Relaxed surfaces of BaRuO3 (P63/mmc)

Miller indices refer to the conventional cell with roughly a = 5.7 Å, c = 14.1 Å. A slab's termination, or an adsorbate's site, needn't be the most stable one. Unless it was free, the lattice is the bulk crystal's, which may come from another functional.

A (10-10) slab with H added as an adsorbate (12 Ba, 1 H, 36 O and 12 Ru atoms, net moment 7.6 μB), relaxed in RPBE with the first 37 atoms held:
61
Lattice="5.8384 0 0 0 14.3855 0 0 0 25.9123" pbc="T T F"
O 2.919 10.867 6.749
Ba 0 11.245 6.776
Ru 0 7.395 7.22
O 1.576 8.314 7.18
O 4.262 8.314 7.18
O 1.53 13.178 7.665
O 4.309 13.178 7.665
O 0 5.795 8.149
Ru 2.919 9.432 8.163
Ru 2.919 12.084 8.312
Ba 2.919 1.046 8.414
O 0 1.219 8.531
Ba 2.919 5.758 8.517
O 1.54 10.665 9.005
O 4.299 10.665 9.005
O 1.385 3.571 9.298
O 4.453 3.571 9.298
O 2.919 8.279 9.896
Ru 0 2.321 10.001
Ru 0 4.87 10.003
Ba 0 13.211 10.049
O 2.919 13.156 10.131
Ba 0 8.652 10.183
O 1.481 6.071 10.752
O 4.358 6.071 10.752
O 1.493 1.183 10.923
O 4.345 1.183 10.923
O 0 3.691 11.629
Ru 2.919 7.187 11.601
Ba 2.919 10.767 11.624
Ba 2.919 3.574 11.788
O 0 10.884 11.783
Ru 2.919 14.379 11.811
O 1.493 8.376 12.489
O 4.345 8.376 12.489
O 1.481 13.264 12.66
O 4.358 13.264 12.66
Ba 5.833 1.471 13.229
Ba 5.823 5.92 13.23
O 2.922 5.953 13.233
Ru 0.012 9.543 13.349
Ru 5.836 12.091 13.42
O 2.918 1.105 13.513
O 1.385 10.782 14.081
O 4.46 10.78 14.09
O 1.518 3.531 14.38
O 4.265 3.546 14.392
Ba 2.913 13.002 14.902
Ba 3 8.358 14.98
Ru 2.885 4.973 15.053
Ru 2.896 2.29 15.241
O 5.789 8.584 15.195
O 5.832 13.019 15.27
H 0.232 7.658 15.355
O 1.462 6.11 15.645
O 4.285 6.072 15.697
Ru 5.821 0.252 16.182
O 1.568 1.157 16.219
O 4.247 1.176 16.222
O 2.871 3.761 16.626
Ba 5.808 4.132 16.595

A (10-10) slab with H added as an adsorbate (12 Ba, 1 H, 36 O and 12 Ru atoms, net moment 5.9 μB), relaxed in RPBE with the first 37 atoms held:
61
Lattice="5.8384 0 0 0 14.3855 0 0 0 25.9123" pbc="T T F"
O 2.919 10.867 6.749
Ba 0 11.245 6.776
Ru 0 7.395 7.22
O 1.576 8.314 7.18
O 4.262 8.314 7.18
O 1.53 13.178 7.665
O 4.309 13.178 7.665
O 0 5.795 8.149
Ru 2.919 9.432 8.163
Ru 2.919 12.084 8.312
Ba 2.919 1.046 8.414
O 0 1.219 8.531
Ba 2.919 5.758 8.517
O 1.54 10.665 9.005
O 4.299 10.665 9.005
O 1.385 3.571 9.298
O 4.453 3.571 9.298
O 2.919 8.279 9.896
Ru 0 2.321 10.001
Ru 0 4.87 10.003
Ba 0 13.211 10.049
O 2.919 13.156 10.131
Ba 0 8.652 10.183
O 1.481 6.071 10.752
O 4.358 6.071 10.752
O 1.493 1.183 10.923
O 4.345 1.183 10.923
O 0 3.691 11.629
Ru 2.919 7.187 11.601
Ba 2.919 10.767 11.624
Ba 2.919 3.574 11.788
O 0 10.884 11.783
Ru 2.919 14.379 11.811
O 1.493 8.376 12.489
O 4.345 8.376 12.489
O 1.481 13.264 12.66
O 4.358 13.264 12.66
Ba 0.001 1.439 13.215
O 2.873 6.011 13.328
Ba 0.015 6.008 13.355
Ru 0.014 9.521 13.407
Ru 0.004 12.064 13.41
O 2.881 1.104 13.517
O 1.4 10.767 14.116
O 4.457 10.762 14.125
O 4.313 3.451 14.375
O 1.49 3.551 14.473
Ba 2.986 8.293 14.903
O 0.015 8.386 14.859
Ba 2.918 12.947 14.891
Ru 2.991 4.805 15.143
Ru 2.893 2.279 15.253
O 0.014 12.978 15.268
O 4.346 5.941 15.758
O 1.622 6.056 16.103
Ru 5.818 0.205 16.161
O 4.233 1.125 16.225
O 1.539 1.169 16.252
Ba 5.759 3.879 16.639
O 2.956 3.643 16.747
H 2.033 6.144 16.981

A (10-10) slab with OH added as an adsorbate (12 Ba, 1 H, 37 O and 12 Ru atoms, net moment 6.2 μB), relaxed in RPBE with the first 37 atoms held:
62
Lattice="5.8384 0 0 0 14.3855 0 0 0 25.9123" pbc="T T F"
O 2.919 10.867 6.749
Ba 0 11.245 6.776
Ru 0 7.395 7.22
O 1.576 8.314 7.18
O 4.262 8.314 7.18
O 1.53 13.178 7.665
O 4.309 13.178 7.665
O 0 5.795 8.149
Ru 2.919 9.432 8.163
Ru 2.919 12.084 8.312
Ba 2.919 1.046 8.414
O 0 1.219 8.531
Ba 2.919 5.758 8.517
O 1.54 10.665 9.005
O 4.299 10.665 9.005
O 1.385 3.571 9.298
O 4.453 3.571 9.298
O 2.919 8.279 9.896
Ru 0 2.321 10.001
Ru 0 4.87 10.003
Ba 0 13.211 10.049
O 2.919 13.156 10.131
Ba 0 8.652 10.183
O 1.481 6.071 10.752
O 4.358 6.071 10.752
O 1.493 1.183 10.923
O 4.345 1.183 10.923
O 0 3.691 11.629
Ru 2.919 7.187 11.601
Ba 2.919 10.767 11.624
Ba 2.919 3.574 11.788
O 0 10.884 11.783
Ru 2.919 14.379 11.811
O 1.493 8.376 12.489
O 4.345 8.376 12.489
O 1.481 13.264 12.66
O 4.358 13.264 12.66
Ba 5.833 1.414 13.267
O 2.916 5.978 13.29
Ba 5.816 6.023 13.358
Ru 0.004 9.502 13.403
Ru 0.023 12.083 13.409
O 2.961 1.109 13.49
O 1.399 10.736 14.083
O 4.484 10.782 14.107
O 1.529 3.494 14.338
O 4.213 3.478 14.419
O 5.823 8.41 14.879
Ba 2.915 8.279 15.017
Ba 2.91 12.88 14.99
Ru 2.854 4.942 15.086
Ru 2.862 2.24 15.242
O 0.187 13 15.218
O 1.466 6.015 15.724
O 4.253 5.986 15.772
O 1.323 1.147 15.926
Ru 5.627 0.1 16.31
O 4.316 1.429 16.333
O 2.781 3.698 16.632
Ba 5.77 3.978 16.619
O 4.3 13.253 17.264
H 3.859 13.787 17.945

A (10-10) slab (12 Ba, 36 O and 12 Ru atoms, net moment 7 μB), relaxed in RPBE with the first 37 atoms held:
60
Lattice="5.8384 0 0 0 14.3855 0 0 0 25.9123" pbc="T T F"
O 2.919 10.867 6.749
Ba 0 11.245 6.776
Ru 0 7.395 7.22
O 1.576 8.314 7.18
O 4.262 8.314 7.18
O 1.53 13.178 7.665
O 4.309 13.178 7.665
O 0 5.795 8.149
Ru 2.919 9.432 8.163
Ru 2.919 12.084 8.312
Ba 2.919 1.046 8.414
O 0 1.219 8.531
Ba 2.919 5.758 8.517
O 1.54 10.665 9.005
O 4.299 10.665 9.005
O 1.385 3.571 9.298
O 4.453 3.571 9.298
O 2.919 8.279 9.896
Ru 0 2.321 10.001
Ru 0 4.87 10.003
Ba 0 13.211 10.049
O 2.919 13.156 10.131
Ba 0 8.652 10.183
O 1.481 6.071 10.752
O 4.358 6.071 10.752
O 1.493 1.183 10.923
O 4.345 1.183 10.923
O 0 3.691 11.629
Ru 2.919 7.187 11.601
Ba 2.919 10.767 11.624
Ba 2.919 3.574 11.788
O 0 10.884 11.783
Ru 2.919 14.379 11.811
O 1.493 8.376 12.489
O 4.345 8.376 12.489
O 1.481 13.264 12.66
O 4.358 13.264 12.66
Ba 0 1.459 13.23
O 2.922 5.963 13.281
Ba 0.001 6.019 13.363
Ru 0 9.515 13.412
Ru -0.001 12.063 13.409
O 2.916 1.088 13.516
O 1.384 10.765 14.117
O 4.453 10.764 14.115
O 1.544 3.479 14.4
O 4.301 3.468 14.413
O 0.001 8.411 14.881
Ba 2.917 12.952 14.897
Ba 2.921 8.24 14.996
Ru 2.921 4.893 15.1
Ru 2.913 2.24 15.248
O 5.836 12.99 15.262
O 1.531 5.987 15.746
O 4.311 5.985 15.748
Ru 5.825 0.205 16.19
O 1.555 1.136 16.223
O 4.237 1.102 16.236
Ba 0.003 4.054 16.635
O 2.915 3.675 16.663

A (10-10) slab with H added as an adsorbate (24 Ba, 1 H, 72 O and 24 Ru atoms, net moment 14.3 μB), relaxed in RPBE with the first 64 atoms held:
121
Lattice="11.6767 0 0 0 14.3855 0 0 0 25.9123" pbc="T T F"
O 2.919 10.869 6.749
O 8.758 10.869 6.749
Ba 0 11.245 6.776
Ba 5.838 11.245 6.776
Ru 0 7.398 7.222
Ru 5.838 7.398 7.222
O 1.576 8.318 7.183
O 4.262 8.318 7.183
O 7.415 8.318 7.183
O 10.101 8.318 7.183
O 1.531 13.176 7.665
O 4.307 13.176 7.665
O 7.369 13.176 7.665
O 10.146 13.176 7.665
O 0 5.798 8.151
O 5.838 5.798 8.151
Ru 2.919 9.436 8.166
Ru 8.758 9.436 8.166
Ru 2.919 12.082 8.313
Ru 8.758 12.082 8.313
Ba 2.919 1.045 8.415
Ba 8.758 1.045 8.415
O 0 1.217 8.529
O 5.838 1.217 8.529
Ba 2.919 5.763 8.516
Ba 8.758 5.763 8.516
O 1.538 10.667 9.009
O 4.3 10.667 9.009
O 7.377 10.667 9.009
O 10.138 10.667 9.009
O 1.384 3.571 9.296
O 4.455 3.571 9.296
O 7.222 3.571 9.296
O 10.293 3.571 9.296
O 2.919 8.28 9.896
O 8.758 8.28 9.896
Ru 0 2.319 9.999
Ru 5.838 2.319 9.999
Ru 0 4.869 10.002
Ru 5.838 4.869 10.002
Ba 0 13.205 10.048
Ba 5.838 13.205 10.048
O 2.919 13.155 10.133
O 8.758 13.155 10.133
Ba 0 8.65 10.183
Ba 5.838 8.65 10.183
O 1.48 6.071 10.753
O 4.358 6.071 10.753
O 7.319 6.071 10.753
O 10.196 6.071 10.753
O 1.493 1.182 10.921
O 4.346 1.182 10.921
O 7.331 1.182 10.921
O 10.184 1.182 10.921
O 0 3.688 11.628
O 5.838 3.688 11.628
Ru 2.919 7.185 11.602
Ru 8.758 7.185 11.602
Ba 2.919 10.767 11.629
Ba 8.758 10.767 11.629
Ba 2.919 3.574 11.783
Ba 8.758 3.574 11.783
Ru 2.919 14.378 11.81
Ru 8.758 14.378 11.81
O 0.001 10.858 11.784
O 5.839 10.881 11.779
O 1.479 8.327 12.548
O 10.199 8.325 12.546
O 4.34 8.379 12.487
O 7.338 8.379 12.487
O 1.478 13.278 12.656
O 4.358 13.26 12.662
O 7.32 13.259 12.662
O 10.202 13.282 12.655
Ba 0 1.459 13.23
Ba 5.839 1.452 13.229
O 2.941 5.945 13.276
O 8.737 5.945 13.276
Ru 0 9.548 13.342
Ba 0 5.986 13.352
Ba 5.838 5.986 13.351
Ru 5.838 9.517 13.4
Ru 0 12.092 13.413
Ru 5.839 12.052 13.412
O 2.935 1.085 13.512
O 8.744 1.085 13.511
O 1.372 10.78 14.095
O 4.445 10.757 14.112
O 7.231 10.756 14.113
O 10.301 10.78 14.089
O 1.539 3.462 14.403
O 4.302 3.466 14.408
O 7.377 3.466 14.408
O 10.14 3.463 14.403
O 5.838 8.395 14.869
Ba 2.926 12.968 14.896
Ba 8.754 12.967 14.895
Ba 3.015 8.213 14.976
Ba 8.662 8.214 14.976
Ru 2.92 4.876 15.099
Ru 8.758 4.876 15.099
O 0 8.513 15.117
Ru 2.924 2.228 15.248
Ru 8.755 2.228 15.248
O 0.001 12.974 15.281
O 5.839 12.975 15.266
O 1.53 5.978 15.726
O 10.148 5.979 15.726
O 4.312 5.968 15.754
O 7.365 5.968 15.752
H 0.001 9.238 15.764
Ru 0.001 0.207 16.193
Ru 5.84 0.191 16.192
O 1.602 1.078 16.215
O 4.268 1.117 16.237
O 7.41 1.119 16.237
O 10.077 1.077 16.214
Ba 5.84 4.034 16.634
Ba 0.002 4.052 16.626
O 2.911 3.661 16.664
O 8.768 3.661 16.663

A (10-10) slab with H added as an adsorbate (24 Ba, 1 H, 72 O and 24 Ru atoms, net moment 13 μB), relaxed in RPBE with the first 64 atoms held:
121
Lattice="11.6767 0 0 0 14.3855 0 0 0 25.9123" pbc="T T F"
O 2.919 10.869 6.749
O 8.758 10.869 6.749
Ba 0 11.245 6.776
Ba 5.838 11.245 6.776
Ru 0 7.398 7.222
Ru 5.838 7.398 7.222
O 1.576 8.318 7.183
O 4.262 8.318 7.183
O 7.415 8.318 7.183
O 10.101 8.318 7.183
O 1.531 13.176 7.665
O 4.307 13.176 7.665
O 7.369 13.176 7.665
O 10.146 13.176 7.665
O 0 5.798 8.151
O 5.838 5.798 8.151
Ru 2.919 9.436 8.166
Ru 8.758 9.436 8.166
Ru 2.919 12.082 8.313
Ru 8.758 12.082 8.313
Ba 2.919 1.045 8.415
Ba 8.758 1.045 8.415
O 0 1.217 8.529
O 5.838 1.217 8.529
Ba 2.919 5.763 8.516
Ba 8.758 5.763 8.516
O 1.538 10.667 9.009
O 4.3 10.667 9.009
O 7.377 10.667 9.009
O 10.138 10.667 9.009
O 1.384 3.571 9.296
O 4.455 3.571 9.296
O 7.222 3.571 9.296
O 10.293 3.571 9.296
O 2.919 8.28 9.896
O 8.758 8.28 9.896
Ru 0 2.319 9.999
Ru 5.838 2.319 9.999
Ru 0 4.869 10.002
Ru 5.838 4.869 10.002
Ba 0 13.205 10.048
Ba 5.838 13.205 10.048
O 2.919 13.155 10.133
O 8.758 13.155 10.133
Ba 0 8.65 10.183
Ba 5.838 8.65 10.183
O 1.48 6.071 10.753
O 4.358 6.071 10.753
O 7.319 6.071 10.753
O 10.196 6.071 10.753
O 1.493 1.182 10.921
O 4.346 1.182 10.921
O 7.331 1.182 10.921
O 10.184 1.182 10.921
O 0 3.688 11.628
O 5.838 3.688 11.628
Ru 2.919 7.185 11.602
Ru 8.758 7.185 11.602
Ba 2.919 10.767 11.629
Ba 8.758 10.767 11.629
Ba 2.919 3.574 11.783
Ba 8.758 3.574 11.783
Ru 2.919 14.378 11.81
Ru 8.758 14.378 11.81
O 5.839 10.883 11.78
O 11.67 10.879 11.786
O 1.502 8.396 12.463
O 4.351 8.374 12.485
O 7.339 8.375 12.49
O 10.187 8.368 12.491
O 1.486 13.255 12.655
O 4.359 13.279 12.679
O 7.315 13.264 12.658
O 10.199 13.263 12.665
Ba 0 1.445 13.22
Ba 5.838 1.451 13.224
O 2.868 6.018 13.329
O 8.765 5.961 13.278
Ba 0.024 6 13.358
Ba 5.837 6.016 13.361
Ru 0.004 9.509 13.409
Ru 5.855 9.521 13.405
Ru 0.005 12.055 13.414
Ru 5.838 12.063 13.411
O 2.867 1.13 13.498
O 8.747 1.074 13.513
O 1.392 10.753 14.119
O 4.452 10.757 14.115
O 7.237 10.772 14.11
O 10.304 10.757 14.135
O 10.126 3.448 14.387
O 4.332 3.464 14.405
O 7.382 3.479 14.39
O 1.5 3.561 14.493
Ba 2.973 8.299 14.908
O 0.035 8.374 14.857
O 5.847 8.407 14.871
Ba 8.75 12.945 14.889
Ba 2.923 12.951 14.9
Ba 8.774 8.229 14.989
Ru 8.767 4.892 15.077
Ru 8.742 2.219 15.239
Ru 2.997 4.805 15.169
Ru 2.901 2.282 15.257
O 0.033 12.98 15.261
O 5.826 12.971 15.27
O 10.195 5.943 15.726
O 7.389 5.992 15.746
O 4.316 5.975 15.773
O 1.608 6.041 16.126
Ru 5.819 0.201 16.172
Ru 11.663 0.193 16.179
O 4.198 1.061 16.187
O 7.383 1.136 16.234
O 1.53 1.183 16.25
O 10.098 1.133 16.25
Ba 11.552 3.898 16.644
Ba 5.907 4.027 16.64
O 2.994 3.631 16.75
O 8.756 3.672 16.652
H 2.019 6.138 17.002

A (10-10) slab with CO added as an adsorbate (24 Ba, 1 C, 73 O and 24 Ru atoms, net moment 10.3 μB), relaxed in RPBE with the first 64 atoms held:
122
Lattice="11.6767 0 0 0 14.3855 0 0 0 25.9123" pbc="T T F"
O 2.919 10.869 6.749
O 8.758 10.869 6.749
Ba 0 11.245 6.776
Ba 5.838 11.245 6.776
Ru 0 7.398 7.222
Ru 5.838 7.398 7.222
O 1.576 8.318 7.183
O 4.262 8.318 7.183
O 7.415 8.318 7.183
O 10.101 8.318 7.183
O 1.531 13.176 7.665
O 4.307 13.176 7.665
O 7.369 13.176 7.665
O 10.146 13.176 7.665
O 0 5.798 8.151
O 5.838 5.798 8.151
Ru 2.919 9.436 8.166
Ru 8.758 9.436 8.166
Ru 2.919 12.082 8.313
Ru 8.758 12.082 8.313
Ba 2.919 1.045 8.415
Ba 8.758 1.045 8.415
O 0 1.217 8.529
O 5.838 1.217 8.529
Ba 2.919 5.763 8.516
Ba 8.758 5.763 8.516
O 1.538 10.667 9.009
O 4.3 10.667 9.009
O 7.377 10.667 9.009
O 10.138 10.667 9.009
O 1.384 3.571 9.296
O 4.455 3.571 9.296
O 7.222 3.571 9.296
O 10.293 3.571 9.296
O 2.919 8.28 9.896
O 8.758 8.28 9.896
Ru 0 2.319 9.999
Ru 5.838 2.319 9.999
Ru 0 4.869 10.002
Ru 5.838 4.869 10.002
Ba 0 13.205 10.048
Ba 5.838 13.205 10.048
O 2.919 13.155 10.133
O 8.758 13.155 10.133
Ba 0 8.65 10.183
Ba 5.838 8.65 10.183
O 1.48 6.071 10.753
O 4.358 6.071 10.753
O 7.319 6.071 10.753
O 10.196 6.071 10.753
O 1.493 1.182 10.921
O 4.346 1.182 10.921
O 7.331 1.182 10.921
O 10.184 1.182 10.921
O 0 3.688 11.628
O 5.838 3.688 11.628
Ru 2.919 7.185 11.602
Ru 8.758 7.185 11.602
Ba 2.919 10.767 11.629
Ba 8.758 10.767 11.629
Ba 2.919 3.574 11.783
Ba 8.758 3.574 11.783
Ru 2.919 14.378 11.81
Ru 8.758 14.378 11.81
O 0 10.876 11.807
O 5.838 10.884 11.789
O 1.505 8.386 12.497
O 4.348 8.369 12.486
O 7.328 8.369 12.486
O 10.172 8.386 12.497
O 1.493 13.239 12.601
O 10.185 13.24 12.601
O 4.355 13.26 12.665
O 7.322 13.259 12.664
Ba 5.838 1.442 13.227
Ba 0 1.39 13.342
O 2.918 5.963 13.285
O 8.758 5.964 13.285
Ba 0 6.02 13.366
Ba 5.839 6.003 13.372
Ru 0 9.541 13.427
Ru 5.838 9.51 13.414
Ru 0 12.122 13.42
Ru 5.838 12.063 13.419
O 2.961 1.122 13.46
O 8.714 1.123 13.459
O 4.466 10.754 14.122
O 7.211 10.754 14.122
O 1.358 10.818 14.151
O 10.319 10.819 14.151
O 1.557 3.451 14.396
O 4.295 3.49 14.404
O 7.381 3.491 14.404
O 10.119 3.451 14.395
O 0 8.43 14.882
O 5.838 8.397 14.88
Ba 2.935 8.238 15.004
Ba 8.742 8.238 15.004
Ba 2.794 12.981 14.961
Ba 8.883 12.98 14.96
Ru 2.915 4.887 15.098
Ru 8.762 4.887 15.098
O 0.001 13.274 15.052
Ru 2.944 2.216 15.226
Ru 8.733 2.216 15.225
O 5.839 12.988 15.246
O 1.537 5.99 15.743
O 10.14 5.989 15.743
O 4.303 5.975 15.756
O 7.375 5.975 15.757
O 1.736 0.875 15.986
O 9.943 0.874 15.98
Ru 5.839 0.174 16.191
O 4.341 1.204 16.26
O 7.337 1.205 16.26
Ru 0 0.448 16.602
O 2.917 3.642 16.64
O 8.761 3.641 16.639
Ba 5.839 4.027 16.652
Ba 0.001 4.097 16.708
C 11.671 1.366 18.16
O 11.665 1.998 19.17

A (10-10) slab with CO added as an adsorbate (24 Ba, 1 C, 73 O and 24 Ru atoms, net moment 10.3 μB), relaxed in RPBE with the first 64 atoms held:
122
Lattice="11.6767 0 0 0 14.3855 0 0 0 25.9123" pbc="T T F"
O 2.919 10.869 6.749
O 8.758 10.869 6.749
Ba 0 11.245 6.776
Ba 5.838 11.245 6.776
Ru 0 7.398 7.222
Ru 5.838 7.398 7.222
O 1.576 8.318 7.183
O 4.262 8.318 7.183
O 7.415 8.318 7.183
O 10.101 8.318 7.183
O 1.531 13.176 7.665
O 4.307 13.176 7.665
O 7.369 13.176 7.665
O 10.146 13.176 7.665
O 0 5.798 8.151
O 5.838 5.798 8.151
Ru 2.919 9.436 8.166
Ru 8.758 9.436 8.166
Ru 2.919 12.082 8.313
Ru 8.758 12.082 8.313
Ba 2.919 1.045 8.415
Ba 8.758 1.045 8.415
O 0 1.217 8.529
O 5.838 1.217 8.529
Ba 2.919 5.763 8.516
Ba 8.758 5.763 8.516
O 1.538 10.667 9.009
O 4.3 10.667 9.009
O 7.377 10.667 9.009
O 10.138 10.667 9.009
O 1.384 3.571 9.296
O 4.455 3.571 9.296
O 7.222 3.571 9.296
O 10.293 3.571 9.296
O 2.919 8.28 9.896
O 8.758 8.28 9.896
Ru 0 2.319 9.999
Ru 5.838 2.319 9.999
Ru 0 4.869 10.002
Ru 5.838 4.869 10.002
Ba 0 13.205 10.048
Ba 5.838 13.205 10.048
O 2.919 13.155 10.133
O 8.758 13.155 10.133
Ba 0 8.65 10.183
Ba 5.838 8.65 10.183
O 1.48 6.071 10.753
O 4.358 6.071 10.753
O 7.319 6.071 10.753
O 10.196 6.071 10.753
O 1.493 1.182 10.921
O 4.346 1.182 10.921
O 7.331 1.182 10.921
O 10.184 1.182 10.921
O 0 3.688 11.628
O 5.838 3.688 11.628
Ru 2.919 7.185 11.602
Ru 8.758 7.185 11.602
Ba 2.919 10.767 11.629
Ba 8.758 10.767 11.629
Ba 2.919 3.574 11.783
Ba 8.758 3.574 11.783
Ru 2.919 14.378 11.81
Ru 8.758 14.378 11.81
O 0.004 10.868 11.787
O 5.847 10.889 11.791
O 1.514 8.387 12.492
O 4.356 8.376 12.486
O 7.339 8.383 12.489
O 10.192 8.36 12.491
O 1.48 13.241 12.632
O 10.178 13.229 12.595
O 4.366 13.272 12.625
O 7.315 13.277 12.654
Ba 5.826 1.468 13.228
Ba 0.016 1.385 13.324
O 2.935 5.978 13.269
O 8.731 5.956 13.293
Ba 0.008 6 13.375
Ba 5.857 6.03 13.363
Ru 5.85 9.52 13.414
Ru 11.667 9.507 13.415
Ru 5.843 12.086 13.41
Ru 11.654 12.064 13.412
O 2.887 1.066 13.545
O 8.739 1.108 13.485
O 10.285 10.744 14.113
O 4.467 10.769 14.115
O 7.211 10.782 14.121
O 1.337 10.797 14.156
O 10.148 3.492 14.334
O 1.598 3.523 14.364
O 4.3 3.472 14.406
O 7.393 3.437 14.46
O 0.008 8.402 14.878
O 5.865 8.416 14.885
Ba 2.924 12.935 14.904
Ba 8.765 8.236 15.014
Ba 2.93 8.28 15.024
Ba 8.785 13.047 14.96
Ru 2.951 4.948 15.081
Ru 8.781 4.87 15.11
O 11.411 13.127 15.086
Ru 8.85 2.225 15.219
O 5.841 13.044 15.232
Ru 2.9 2.269 15.277
O 1.556 6.015 15.734
O 4.349 6.027 15.725
O 10.161 5.969 15.723
O 7.402 5.952 15.786
O 10.293 1.139 15.94
Ru 5.851 0.252 16.167
O 7.479 1.101 16.24
O 4.269 1.172 16.223
O 1.4 1.507 16.295
Ru 0.269 14.365 16.451
Ba 0.052 3.933 16.638
Ba 5.829 4.056 16.648
O 8.863 3.631 16.653
O 2.973 3.754 16.651
C 1.323 13.292 17.481
O 1.966 12.563 18.168

A (10-10) slab with CO added as an adsorbate (24 Ba, 1 C, 73 O and 24 Ru atoms, net moment 12.4 μB), relaxed in RPBE with the first 64 atoms held:
122
Lattice="11.6767 0 0 0 14.3855 0 0 0 25.9123" pbc="T T F"
O 2.919 10.869 6.749
O 8.758 10.869 6.749
Ba 0 11.245 6.776
Ba 5.838 11.245 6.776
Ru 0 7.398 7.222
Ru 5.838 7.398 7.222
O 1.576 8.318 7.183
O 4.262 8.318 7.183
O 7.415 8.318 7.183
O 10.101 8.318 7.183
O 1.531 13.176 7.665
O 4.307 13.176 7.665
O 7.369 13.176 7.665
O 10.146 13.176 7.665
O 0 5.798 8.151
O 5.838 5.798 8.151
Ru 2.919 9.436 8.166
Ru 8.758 9.436 8.166
Ru 2.919 12.082 8.313
Ru 8.758 12.082 8.313
Ba 2.919 1.045 8.415
Ba 8.758 1.045 8.415
O 0 1.217 8.529
O 5.838 1.217 8.529
Ba 2.919 5.763 8.516
Ba 8.758 5.763 8.516
O 1.538 10.667 9.009
O 4.3 10.667 9.009
O 7.377 10.667 9.009
O 10.138 10.667 9.009
O 1.384 3.571 9.296
O 4.455 3.571 9.296
O 7.222 3.571 9.296
O 10.293 3.571 9.296
O 2.919 8.28 9.896
O 8.758 8.28 9.896
Ru 0 2.319 9.999
Ru 5.838 2.319 9.999
Ru 0 4.869 10.002
Ru 5.838 4.869 10.002
Ba 0 13.205 10.048
Ba 5.838 13.205 10.048
O 2.919 13.155 10.133
O 8.758 13.155 10.133
Ba 0 8.65 10.183
Ba 5.838 8.65 10.183
O 1.48 6.071 10.753
O 4.358 6.071 10.753
O 7.319 6.071 10.753
O 10.196 6.071 10.753
O 1.493 1.182 10.921
O 4.346 1.182 10.921
O 7.331 1.182 10.921
O 10.184 1.182 10.921
O 0 3.688 11.628
O 5.838 3.688 11.628
Ru 2.919 7.185 11.602
Ru 8.758 7.185 11.602
Ba 2.919 10.767 11.629
Ba 8.758 10.767 11.629
Ba 2.919 3.574 11.783
Ba 8.758 3.574 11.783
Ru 2.919 14.378 11.81
Ru 8.758 14.378 11.81
O 5.877 10.93 11.764
O 0.026 10.786 11.861
O 1.506 8.35 12.476
O 10.218 8.297 12.541
O 4.385 8.4 12.482
O 7.374 8.413 12.456
O 10.176 13.198 12.665
O 1.472 13.258 12.657
O 4.346 13.287 12.681
O 7.296 13.344 12.681
Ba 0 1.445 13.228
Ba 5.83 1.467 13.221
O 8.708 5.943 13.291
Ba 11.606 5.899 13.257
O 2.904 6.012 13.277
Ba 5.842 6.033 13.326
Ru 0.075 9.479 13.39
Ru 5.93 9.575 13.351
Ru 5.861 12.119 13.411
O 8.823 1.114 13.474
O 2.886 1.163 13.478
Ru 0.024 12.029 13.47
O 4.503 10.792 14.107
O 7.3 10.841 14.07
O 1.427 10.743 14.154
O 10.391 10.674 14.198
O 7.314 3.416 14.421
O 10.088 3.486 14.416
O 1.473 3.594 14.422
O 4.21 3.65 14.434
O 5.983 8.455 14.85
Ba 8.743 12.949 14.929
Ba 2.945 12.982 14.913
O 0.017 8.031 15.037
Ba 8.724 8.208 15.004
Ru 8.668 4.85 15.124
Ru 2.898 4.981 15.063
Ba 3.382 8.534 15.069
Ru 8.738 2.204 15.246
Ru 2.845 2.322 15.264
O 0.026 12.981 15.276
O 5.827 13.007 15.305
O 7.253 5.945 15.729
O 10.013 5.934 15.843
O 4.195 6.11 15.815
O 1.164 6.237 15.77
C 0.824 7.524 15.963
O 7.493 0.951 16.109
O 4.186 1.126 16.134
Ru 0.005 0.201 16.186
Ru 5.799 0.305 16.159
O 1.518 1.227 16.269
O 10.141 1.18 16.266
O 8.663 3.619 16.677
O 2.856 3.773 16.657
Ba 11.545 3.954 16.651
Ba 5.73 4.138 16.685
O 1.283 8.193 16.916
